Relaxed structures from a DFT study of 2,2,6,6-tetramethyl-3,5-heptanedione (enol) adsorbed on hydroxylated monoclinic ZrO2(-111), with 4.5 bridging OH per nm²

They can include metastable forms and reference structures, such as a clean host or a free molecule. Learned potentials proposed many of the starting structures, and made any amorphous part.

A slab (C11H36O106Zr48), relaxed in r2SCAN+rVV10 with the first 60 atoms held:
201
Lattice="14.6517 0 0 -6.0015 12.1076 0 0 0 34" pbc="T T F"
H 1.131 1.659 5
H 8.457 1.659 5
H -1.87 7.713 5
H 5.456 7.713 5
H 4.787 4.628 5.131
H 12.113 4.628 5.131
H 1.786 10.682 5.131
H 9.112 10.682 5.131
O 1.123 2.537 5.399
O 8.449 2.537 5.399
O -1.877 8.591 5.399
O 5.449 8.591 5.399
O -1.787 4.908 5.664
O 5.539 4.908 5.664
O -4.788 10.962 5.664
O 2.538 10.962 5.664
O 6.414 1.026 6.315
O 13.74 1.026 6.315
O 3.413 7.08 6.315
O 10.739 7.08 6.315
O 4.381 2.537 6.561
O 11.707 2.537 6.561
Zr -0.782 3.188 6.647
Zr 6.544 3.188 6.647
O 0.921 4.54 6.63
O 8.247 4.54 6.63
O 1.38 8.591 6.561
O 8.706 8.591 6.561
Zr -3.783 9.241 6.647
Zr 3.543 9.241 6.647
O -2.079 10.593 6.63
O 5.247 10.593 6.63
Zr 4.558 0.379 7.045
Zr 11.884 0.379 7.045
Zr 1.557 6.433 7.045
Zr 8.883 6.433 7.045
Zr 2.424 2.998 7.1
Zr 9.75 2.998 7.1
Zr -0.577 9.052 7.1
Zr 6.749 9.052 7.1
O 2.529 0.853 7.176
O 9.855 0.853 7.176
O -0.472 6.906 7.176
O 6.854 6.906 7.176
Zr 0.635 0.092 7.404
Zr 7.96 0.092 7.404
Zr -2.366 6.146 7.404
Zr 4.96 6.146 7.404
O 3.163 4.921 7.742
O 10.489 4.921 7.742
O 0.162 10.975 7.742
O 7.488 10.975 7.742
O 0.56 2.258 8.026
O 7.886 2.258 8.026
O -2.441 8.312 8.026
O 4.885 8.312 8.026
O -1.381 4.368 8.24
O 5.945 4.368 8.24
O -4.381 10.422 8.24
O 2.944 10.422 8.24
O 4.811 0.685 8.995
O 12.13 0.678 8.984
O 1.793 6.737 8.977
O 9.117 6.727 8.991
O 2.862 2.831 9.317
O 10.19 2.85 9.313
O -0.144 8.902 9.315
O 7.188 8.88 9.322
O 0.372 0.147 9.546
O 7.69 0.154 9.545
O -2.638 6.204 9.543
O 4.701 6.203 9.544
Zr 2.821 4.993 9.837
Zr 10.149 4.993 9.842
Zr 7.152 11.043 9.843
Zr -0.182 11.058 9.861
O 0.902 4.311 10.026
O 8.215 4.309 10.032
O -2.109 10.36 10.012
O 5.232 10.354 10.016
Zr 0.945 2.156 10.166
Zr 8.272 2.157 10.166
Zr -2.065 8.216 10.165
Zr 5.262 8.207 10.172
Zr 3.239 10.819 10.247
Zr -1.09 4.768 10.254
Zr 6.228 4.753 10.287
Zr -4.096 10.813 10.264
O -1.05 2.626 10.404
O -4.059 8.665 10.421
O 3.279 8.68 10.4
O 6.287 2.615 10.469
Zr 4.355 1.914 10.601
Zr 11.683 1.934 10.573
Zr 1.348 7.998 10.563
Zr 8.663 7.978 10.592
O 9.825 0.713 10.847
O 2.493 0.711 10.885
O 6.795 6.749 10.918
O -0.524 6.78 10.88
O 4.294 4.082 11.08
O 11.639 4.088 11.109
O 1.316 10.141 11.098
O 8.625 10.133 11.113
O 12.722 0.194 11.433
O 9.7 6.243 11.442
O 2.407 6.303 11.405
O 5.377 0.172 11.485
O 1.186 2.5 12.184
O 8.633 2.572 12.173
O -1.777 8.615 12.196
O 5.542 8.581 12.209
O -0.712 4.671 12.393
O -3.738 10.711 12.396
O 3.615 10.712 12.38
O 6.553 4.678 12.531
O 4.034 1.985 12.703
O 11.35 1.994 12.674
O 0.997 8.073 12.668
O 8.327 8.053 12.694
Zr 9.578 0.735 12.994
Zr 2.205 0.773 13.02
Zr -0.8 6.841 13.027
Zr 6.518 6.81 13.067
O 7.647 0.02 13.222
O 0.33 0.015 13.314
Zr 12.112 3.909 13.317
Zr 4.603 3.951 13.338
O -2.675 6.073 13.268
Zr 1.765 9.99 13.304
Zr 9.072 9.978 13.333
Zr 12.952 0.48 13.375
O 4.61 6.067 13.442
Zr 2.555 6.583 13.352
Zr 9.95 6.57 13.371
Zr 5.619 0.423 13.471
O 2.602 4.442 13.543
O -1.072 2.379 13.796
O 6.286 2.512 13.814
Zr 0.617 3.754 13.772
Zr 8.168 3.773 13.778
O 10.15 4.406 13.816
O -4.076 8.445 13.798
O 3.235 8.471 13.786
Zr -2.394 9.789 13.788
Zr 4.957 9.787 13.791
O -0.213 10.434 13.832
O 7.126 10.43 13.857
O 8.101 5.916 14.13
O -2.26 11.912 14.105
O 5.108 11.914 14.086
O 0.72 5.966 14.163
O 9.089 1.943 14.673
O 1.742 2.094 14.741
H 6.263 2.424 14.79
O -1.384 8.087 14.772
O 5.963 8.1 14.787
O -1.263 4.382 15.026
O -4.281 10.421 15.049
O 3.054 10.462 15.024
H 2.578 2.412 15.123
H 8.455 1.577 15.302
O 4.487 3.573 15.342
H -0.633 8.345 15.317
H 6.714 8.375 15.322
H -1.266 5.267 15.408
H -4.292 11.301 15.443
H 3.062 11.333 15.436
O 6.285 0.914 15.735
O 7.485 3.643 15.814
H 3.963 4.134 15.918
H -0.475 10.746 16.268
H 3.698 0.418 16.396
H 9.656 4.775 16.515
H 7.46 6.028 16.557
C 6.199 1.15 16.979
C 7.416 3.387 17.061
C -0.35 10.848 17.346
C 3.884 0.52 17.466
C 6.809 2.255 17.619
C 9.532 4.552 17.575
C 7.353 5.797 17.617
H 0.679 10.568 17.591
C 5.348 0.174 17.8
H 3.648 1.544 17.764
H 10.049 3.612 17.785
H 6.288 5.759 17.857
H -1.024 10.153 17.852
C 8.043 4.464 17.953
H -2.783 11.948 18.005
H 10.01 5.343 18.157
H 7.807 6.599 18.204
H 6.759 2.248 18.693
C 5.555 0.276 19.31
C 7.921 4.189 19.449
H 6.599 0.117 19.588
H 5.231 1.24 19.705
H 8.412 3.256 19.732
H 6.879 4.148 19.772
H -1.043 11.613 19.803
H 8.406 4.997 20

A slab (C11H36O106Zr48), relaxed in r2SCAN+rVV10 with the first 60 atoms held:
201
Lattice="14.6517 0 0 -6.0015 12.1076 0 0 0 34" pbc="T T F"
H 1.131 1.659 5
H 8.457 1.659 5
H -1.87 7.713 5
H 5.456 7.713 5
H 4.787 4.628 5.131
H 12.113 4.628 5.131
H 1.786 10.682 5.131
H 9.112 10.682 5.131
O 1.123 2.537 5.399
O 8.449 2.537 5.399
O -1.877 8.591 5.399
O 5.449 8.591 5.399
O -1.787 4.908 5.664
O 5.539 4.908 5.664
O -4.788 10.962 5.664
O 2.538 10.962 5.664
O 6.414 1.026 6.315
O 13.74 1.026 6.315
O 3.413 7.08 6.315
O 10.739 7.08 6.315
O 4.381 2.537 6.561
O 11.707 2.537 6.561
Zr -0.782 3.188 6.647
Zr 6.544 3.188 6.647
O 0.921 4.54 6.63
O 8.247 4.54 6.63
O 1.38 8.591 6.561
O 8.706 8.591 6.561
Zr -3.783 9.241 6.647
Zr 3.543 9.241 6.647
O -2.079 10.593 6.63
O 5.247 10.593 6.63
Zr 4.558 0.379 7.045
Zr 11.884 0.379 7.045
Zr 1.557 6.433 7.045
Zr 8.883 6.433 7.045
Zr 2.424 2.998 7.1
Zr 9.75 2.998 7.1
Zr -0.577 9.052 7.1
Zr 6.749 9.052 7.1
O 2.529 0.853 7.176
O 9.855 0.853 7.176
O -0.472 6.906 7.176
O 6.854 6.906 7.176
Zr 0.635 0.092 7.404
Zr 7.96 0.092 7.404
Zr -2.366 6.146 7.404
Zr 4.96 6.146 7.404
O 3.163 4.921 7.742
O 10.489 4.921 7.742
O 0.162 10.975 7.742
O 7.488 10.975 7.742
O 0.56 2.258 8.026
O 7.886 2.258 8.026
O -2.441 8.312 8.026
O 4.885 8.312 8.026
O -1.381 4.368 8.24
O 5.945 4.368 8.24
O -4.381 10.422 8.24
O 2.944 10.422 8.24
O 4.812 0.685 8.995
O 12.131 0.678 8.983
O 1.794 6.737 8.977
O 9.118 6.727 8.991
O 2.862 2.831 9.317
O 10.19 2.85 9.313
O -0.144 8.902 9.314
O 7.189 8.879 9.322
O 0.373 0.147 9.546
O 7.691 0.153 9.545
O -2.637 6.204 9.543
O 4.702 6.203 9.544
Zr 2.822 4.993 9.837
Zr 10.149 4.993 9.842
Zr 7.152 11.043 9.843
Zr -0.181 11.058 9.861
O 0.903 4.311 10.026
O 8.215 4.309 10.032
O -2.108 10.36 10.012
O 5.233 10.353 10.015
Zr 0.946 2.156 10.166
Zr 8.273 2.157 10.166
Zr -2.065 8.216 10.165
Zr 5.263 8.207 10.173
Zr 3.24 10.819 10.247
Zr -1.089 4.768 10.254
Zr 6.228 4.752 10.287
Zr -4.095 10.813 10.264
O -1.049 2.626 10.404
O -4.058 8.665 10.421
O 3.28 8.68 10.399
O 6.288 2.615 10.469
Zr 4.356 1.914 10.601
Zr 11.684 1.934 10.573
Zr 1.348 7.997 10.563
Zr 8.664 7.978 10.592
O 9.826 0.712 10.846
O 2.494 0.711 10.885
O 6.796 6.748 10.919
O -0.523 6.779 10.88
O 4.294 4.082 11.081
O 11.64 4.087 11.109
O 1.317 10.14 11.097
O 8.626 10.133 11.113
O 12.723 0.194 11.433
O 9.7 6.243 11.442
O 2.408 6.302 11.405
O 5.377 0.172 11.484
O 1.187 2.5 12.184
O 8.635 2.572 12.171
O -1.776 8.615 12.196
O 5.543 8.581 12.209
O -0.711 4.67 12.393
O -3.736 10.711 12.396
O 3.618 10.71 12.378
O 6.554 4.677 12.532
O 4.035 1.985 12.703
O 11.352 1.993 12.673
O 0.999 8.072 12.667
O 8.328 8.052 12.695
Zr 9.581 0.733 12.993
Zr 2.207 0.773 13.021
Zr -0.799 6.84 13.027
Zr 6.52 6.809 13.068
O 7.649 0.019 13.216
O 0.332 0.015 13.314
Zr 12.114 3.909 13.316
Zr 4.603 3.95 13.338
O -2.674 6.073 13.269
Zr 1.767 9.99 13.303
Zr 9.074 9.977 13.333
Zr 12.954 0.479 13.375
O 4.611 6.067 13.443
Zr 2.556 6.582 13.352
Zr 9.951 6.57 13.372
Zr 5.622 0.423 13.47
O 2.603 4.442 13.543
O -1.071 2.378 13.796
O 6.287 2.512 13.815
Zr 0.618 3.753 13.772
Zr 8.169 3.772 13.777
O 10.151 4.405 13.815
O -4.074 8.445 13.797
O 3.236 8.471 13.786
Zr -2.392 9.789 13.787
Zr 4.958 9.786 13.791
O -0.211 10.434 13.829
O 7.128 10.429 13.857
O 8.102 5.915 14.13
O -2.258 11.912 14.106
O 5.11 11.913 14.085
O 0.721 5.966 14.163
O 9.09 1.94 14.671
O 1.745 2.094 14.741
H 6.262 2.429 14.792
O -1.382 8.087 14.772
O 5.965 8.099 14.787
O -1.262 4.381 15.026
O -4.278 10.421 15.049
O 3.054 10.464 15.023
H 2.581 2.411 15.123
H 8.45 1.57 15.292
O 4.488 3.567 15.342
H -0.632 8.344 15.318
H 6.716 8.375 15.322
H -1.266 5.266 15.408
H -4.289 11.301 15.442
H 3.062 11.335 15.434
O 6.309 0.901 15.725
O 7.491 3.638 15.814
H 3.97 4.128 15.923
H -0.381 10.706 16.253
H 3.763 0.345 16.427
H 9.693 4.749 16.482
H 7.5 6.008 16.585
C 6.258 1.116 16.975
C 7.461 3.361 17.059
C -0.236 10.802 17.33
C 3.964 0.436 17.495
C 9.589 4.514 17.542
C 6.877 2.215 17.615
C 7.416 5.764 17.645
H 0.803 10.541 17.55
H 10.109 3.571 17.73
C 5.44 0.117 17.801
H 3.711 1.451 17.81
H -0.885 10.089 17.843
C 8.108 4.426 17.949
H 6.355 5.725 17.906
H -2.68 11.843 18.034
H 10.081 5.298 18.122
H 7.883 6.558 18.232
H 6.859 2.19 18.69
C 5.671 0.209 19.309
C 8.019 4.133 19.444
H 6.721 0.06 19.568
H 5.343 1.167 19.717
H 8.52 3.199 19.707
H 6.983 4.082 19.787
H -0.91 11.536 19.805
H 8.509 4.938 19.995

A slab (C11H36O106Zr48), relaxed in r2SCAN+rVV10 with the first 60 atoms held:
201
Lattice="14.6517 0 0 -6.0015 12.1076 0 0 0 34" pbc="T T F"
H 1.131 1.659 5
H 8.457 1.659 5
H -1.87 7.713 5
H 5.456 7.713 5
H 4.787 4.628 5.131
H 12.113 4.628 5.131
H 1.786 10.682 5.131
H 9.112 10.682 5.131
O 1.123 2.537 5.399
O 8.449 2.537 5.399
O -1.877 8.591 5.399
O 5.449 8.591 5.399
O -1.787 4.908 5.664
O 5.539 4.908 5.664
O -4.788 10.962 5.664
O 2.538 10.962 5.664
O 6.414 1.026 6.315
O 13.74 1.026 6.315
O 3.413 7.08 6.315
O 10.739 7.08 6.315
O 4.381 2.537 6.561
O 11.707 2.537 6.561
Zr -0.782 3.188 6.647
Zr 6.544 3.188 6.647
O 0.921 4.54 6.63
O 8.247 4.54 6.63
O 1.38 8.591 6.561
O 8.706 8.591 6.561
Zr -3.783 9.241 6.647
Zr 3.543 9.241 6.647
O -2.079 10.593 6.63
O 5.247 10.593 6.63
Zr 4.558 0.379 7.045
Zr 11.884 0.379 7.045
Zr 1.557 6.433 7.045
Zr 8.883 6.433 7.045
Zr 2.424 2.998 7.1
Zr 9.75 2.998 7.1
Zr -0.577 9.052 7.1
Zr 6.749 9.052 7.1
O 2.529 0.853 7.176
O 9.855 0.853 7.176
O -0.472 6.906 7.176
O 6.854 6.906 7.176
Zr 0.635 0.092 7.404
Zr 7.96 0.092 7.404
Zr -2.366 6.146 7.404
Zr 4.96 6.146 7.404
O 3.163 4.921 7.742
O 10.489 4.921 7.742
O 0.162 10.975 7.742
O 7.488 10.975 7.742
O 0.56 2.258 8.026
O 7.886 2.258 8.026
O -2.441 8.312 8.026
O 4.885 8.312 8.026
O -1.381 4.368 8.24
O 5.945 4.368 8.24
O -4.381 10.422 8.24
O 2.944 10.422 8.24
O 4.795 0.676 8.991
O 12.12 0.683 8.992
O 1.799 6.73 8.985
O 9.137 6.733 8.984
O 2.867 2.833 9.322
O 10.195 2.842 9.324
O -0.139 8.898 9.311
O 7.181 8.893 9.315
O 0.374 0.152 9.542
O 7.693 0.152 9.547
O -2.635 6.202 9.543
O 4.692 6.198 9.545
Zr 2.827 4.99 9.844
Zr 10.153 4.987 9.85
Zr -0.178 11.048 9.844
Zr 7.138 11.067 9.862
O 0.904 4.305 10.01
O 8.223 4.307 10.005
O -2.108 10.359 10.025
O 5.224 10.365 10.035
Zr 0.938 2.157 10.167
Zr 8.27 2.164 10.171
Zr -2.059 8.208 10.155
Zr 5.264 8.208 10.164
Zr -1.086 4.763 10.252
Zr 6.234 4.758 10.261
Zr -4.096 10.812 10.266
Zr 3.23 10.82 10.261
O -1.045 2.629 10.406
O 6.275 2.61 10.424
O -4.041 8.668 10.44
O 3.268 8.676 10.399
Zr 4.345 1.925 10.594
Zr 11.689 1.926 10.608
Zr 1.351 7.987 10.577
Zr 8.67 7.977 10.562
O 2.473 0.705 10.903
O 9.807 0.724 10.894
O -0.512 6.77 10.864
O 6.817 6.762 10.87
O 4.307 4.079 11.117
O 11.64 4.084 11.117
O 1.301 10.138 11.107
O 8.636 10.134 11.074
O 5.366 0.183 11.449
O 2.384 6.246 11.436
O 9.704 6.242 11.447
O 12.744 0.24 11.46
O 1.224 2.546 12.197
O 8.568 2.579 12.198
O 5.502 8.542 12.179
O -1.713 8.619 12.174
O -0.708 4.675 12.387
O 6.605 4.662 12.396
O 3.593 10.713 12.39
O -3.758 10.728 12.476
O 4.003 1.997 12.699
O 11.33 2.016 12.715
O 8.329 8.044 12.663
O 1.007 8.053 12.68
Zr 2.187 0.769 13.043
Zr 9.529 0.777 13.031
Zr -0.758 6.8 13.006
Zr 6.531 6.817 13.016
O -2.678 6.103 13.226
O 7.637 0.019 13.26
Zr 4.762 3.919 13.333
Zr 12.074 3.947 13.32
O 4.654 6.059 13.302
Zr 9.008 9.942 13.291
Zr 1.757 9.973 13.325
Zr 5.612 0.497 13.385
Zr 2.629 6.537 13.377
Zr 9.954 6.58 13.383
O -5.678 12.089 13.396
Zr 12.917 0.497 13.461
O 6.972 10.428 13.554
Zr -2.3 9.765 13.741
O -1.067 2.422 13.797
O 6.253 2.387 13.795
Zr 0.627 3.748 13.78
Zr 7.964 3.76 13.79
O 3.241 8.43 13.798
O -4.054 8.524 13.771
Zr 4.946 9.8 13.758
O 2.798 4.38 13.864
O 10.13 4.423 13.876
O -0.209 10.438 13.864
O 0.774 5.895 14.115
O 8.094 5.908 14.098
O -2.257 11.95 14.135
O 5.035 11.968 14.13
O -1.346 8.032 14.75
O 6.026 8.115 14.747
O 8.956 2.038 14.768
O 1.649 2.054 14.768
O -1.28 4.441 15.017
O 6.081 4.383 15.036
O 3.03 10.432 15.029
H 2.422 2.376 15.244
H 6.826 8.429 15.192
H 9.714 2.292 15.306
H -0.608 8.3 15.307
H -1.294 5.318 15.417
H 6.073 5.263 15.429
O 8.809 9.844 15.406
H 3.029 11.313 15.42
H 7.766 10.961 15.533
O -3.562 10.336 15.709
H -3.355 11.28 15.779
O 7.416 11.856 15.863
H 9.337 7.38 15.996
H -3.548 7.678 16.077
H 12.855 2.381 16.203
C -4.915 10.138 16.376
C 10.177 7.633 16.652
C 14.304 0.07 16.845
H 11.794 1.217 17.035
H 0.599 2.685 16.984
C -5.249 11.433 17.068
C 12.623 1.916 17.161
H 10.266 6.832 17.389
C 9.897 8.951 17.382
H 7.741 8.648 17.471
C 13.853 1.214 17.745
H 12.309 2.707 17.845
H -2.661 9.324 17.849
C 0.323 2.238 17.939
H -4.618 11.716 17.9
C 8.58 8.804 18.153
H 1.214 1.784 18.376
C -3.613 9.21 18.368
H -0.015 3.031 18.61
H 8.638 7.938 18.817
H 8.368 9.686 18.758
H -3.788 10.098 18.977
H 6.7 11.955 18.996
C 13.474 0.611 19.109
H -3.528 8.362 19.051
H 14.338 0.153 19.593
H 13.087 1.395 19.765

A slab (C11H36O106Zr48), relaxed in r2SCAN+rVV10 with the first 60 atoms held:
201
Lattice="14.6517 0 0 -6.0015 12.1076 0 0 0 34" pbc="T T F"
H 1.131 1.659 5
H 8.457 1.659 5
H -1.87 7.713 5
H 5.456 7.713 5
H 4.787 4.628 5.131
H 12.113 4.628 5.131
H 1.786 10.682 5.131
H 9.112 10.682 5.131
O 1.123 2.537 5.399
O 8.449 2.537 5.399
O -1.877 8.591 5.399
O 5.449 8.591 5.399
O -1.787 4.908 5.664
O 5.539 4.908 5.664
O -4.788 10.962 5.664
O 2.538 10.962 5.664
O 6.414 1.026 6.315
O 13.74 1.026 6.315
O 3.413 7.08 6.315
O 10.739 7.08 6.315
O 4.381 2.537 6.561
O 11.707 2.537 6.561
Zr -0.782 3.188 6.647
Zr 6.544 3.188 6.647
O 0.921 4.54 6.63
O 8.247 4.54 6.63
O 1.38 8.591 6.561
O 8.706 8.591 6.561
Zr -3.783 9.241 6.647
Zr 3.543 9.241 6.647
O -2.079 10.593 6.63
O 5.247 10.593 6.63
Zr 4.558 0.379 7.045
Zr 11.884 0.379 7.045
Zr 1.557 6.433 7.045
Zr 8.883 6.433 7.045
Zr 2.424 2.998 7.1
Zr 9.75 2.998 7.1
Zr -0.577 9.052 7.1
Zr 6.749 9.052 7.1
O 2.529 0.853 7.176
O 9.855 0.853 7.176
O -0.472 6.906 7.176
O 6.854 6.906 7.176
Zr 0.635 0.092 7.404
Zr 7.96 0.092 7.404
Zr -2.366 6.146 7.404
Zr 4.96 6.146 7.404
O 3.163 4.921 7.742
O 10.489 4.921 7.742
O 0.162 10.975 7.742
O 7.488 10.975 7.742
O 0.56 2.258 8.026
O 7.886 2.258 8.026
O -2.441 8.312 8.026
O 4.885 8.312 8.026
O -1.381 4.368 8.24
O 5.945 4.368 8.24
O -4.381 10.422 8.24
O 2.944 10.422 8.24
O 4.796 0.677 8.99
O 12.12 0.676 8.985
O 1.805 6.73 8.983
O 9.133 6.739 8.993
O 2.866 2.833 9.317
O 10.185 2.847 9.323
O -0.138 8.902 9.315
O 7.192 8.891 9.322
O 0.372 0.147 9.545
O 7.691 0.15 9.544
O -2.638 6.208 9.545
O 4.693 6.199 9.546
Zr 2.827 4.987 9.842
Zr -0.173 11.049 9.844
Zr 7.141 11.049 9.834
Zr 10.139 5.016 9.881
O 0.902 4.299 10.012
O 8.215 4.309 10.011
O -2.105 10.365 10.019
O 5.225 10.363 10.018
Zr 0.937 2.16 10.169
Zr 8.264 2.164 10.166
Zr -1.093 4.76 10.25
Zr -2.059 8.209 10.164
Zr 5.271 8.211 10.168
Zr 6.229 4.756 10.263
Zr -4.08 10.822 10.265
Zr 3.234 10.82 10.258
O -1.052 2.618 10.404
O 6.271 2.609 10.42
O -4.043 8.685 10.443
O 3.277 8.675 10.41
Zr 4.341 1.923 10.593
Zr 11.67 1.94 10.576
Zr 8.689 7.948 10.599
Zr 1.356 7.984 10.572
O -0.502 6.761 10.843
O 2.473 0.724 10.896
O 9.804 0.72 10.882
O 6.808 6.764 10.881
O 4.299 4.07 11.117
O 11.636 4.086 11.102
O 1.312 10.139 11.107
O 8.627 10.138 11.098
O 5.367 0.184 11.448
O 12.73 0.216 11.432
O 2.386 6.239 11.432
O 9.694 6.256 11.49
O 1.207 2.539 12.211
O 8.565 2.568 12.191
O -1.71 8.614 12.176
O 5.531 8.585 12.189
O -0.715 4.652 12.381
O 6.596 4.652 12.393
O 3.613 10.719 12.395
O -3.761 10.784 12.46
O 3.996 1.987 12.707
O 11.328 2.014 12.675
O 1.021 8.042 12.667
O 8.301 8.057 12.706
Zr 9.526 0.781 13.025
Zr -0.752 6.776 12.983
Zr 6.532 6.81 13.019
Zr 2.2 0.771 13.055
O -2.697 6.108 13.176
Zr 8.993 9.987 13.216
O 7.642 0.017 13.253
Zr 4.753 3.913 13.336
Zr 12.046 3.958 13.314
O 4.647 6.057 13.281
Zr 1.768 9.965 13.312
O 0.304 0.011 13.433
Zr 5.609 0.487 13.387
Zr 12.902 0.516 13.377
Zr 2.627 6.528 13.372
Zr 9.969 6.625 13.523
O -4.104 8.65 13.701
O 7.005 10.464 13.726
O -1.102 2.413 13.832
O 6.249 2.378 13.795
Zr 0.605 3.731 13.794
Zr 7.96 3.758 13.775
O 3.245 8.43 13.802
Zr -2.266 9.755 13.78
Zr 4.948 9.802 13.776
O 2.8 4.37 13.871
O 10.113 4.4 13.854
O -0.185 10.441 13.852
O 0.776 5.868 14.101
O 8.071 5.891 14.091
O -2.262 11.918 14.137
O 5.054 11.996 14.143
O -1.251 7.971 14.673
O 1.631 2.046 14.797
O 8.952 2.032 14.765
O 5.984 8.087 14.762
O 6.064 4.376 15.04
O -1.335 4.461 15.012
O 3.043 10.439 15.03
H 6.766 8.375 15.248
H 9.709 2.304 15.295
H 2.406 2.378 15.263
H -0.592 8.162 15.344
H -1.376 5.349 15.387
H 6.05 5.256 15.434
H 3.036 11.326 15.406
O 9.178 10.028 15.511
O 10.422 6.944 15.695
H -4.528 9.806 15.743
O -2.919 9.683 15.91
H 8.964 10.871 15.924
H 9.698 4.647 16.228
H -0.307 10.198 16.277
H 7.961 6.492 16.424
H -2.177 11.825 16.84
C 10.508 7.087 16.936
C -2.691 9.181 17.079
C 9.835 4.714 17.308
C -0.321 9.857 17.314
H 0.027 8.821 17.362
H 10.847 4.369 17.538
C 8.176 6.588 17.489
C -3.311 8.045 17.586
H 9.122 4.052 17.804
C 9.625 6.157 17.785
H 8.007 7.624 17.795
C -1.721 9.999 17.938
H 0.393 10.466 17.874
C -2.15 11.473 17.872
H 7.484 5.951 18.045
H -3.143 11.608 18.31
H -1.446 12.087 18.438
H -3.167 7.877 18.639
C 9.874 6.237 19.29
C -1.656 9.555 19.397
H 10.896 5.953 19.549
H -1.302 8.527 19.496
H 9.678 7.236 19.683
H 9.201 5.544 19.799
H -2.627 9.638 19.889
H -0.955 10.196 19.935
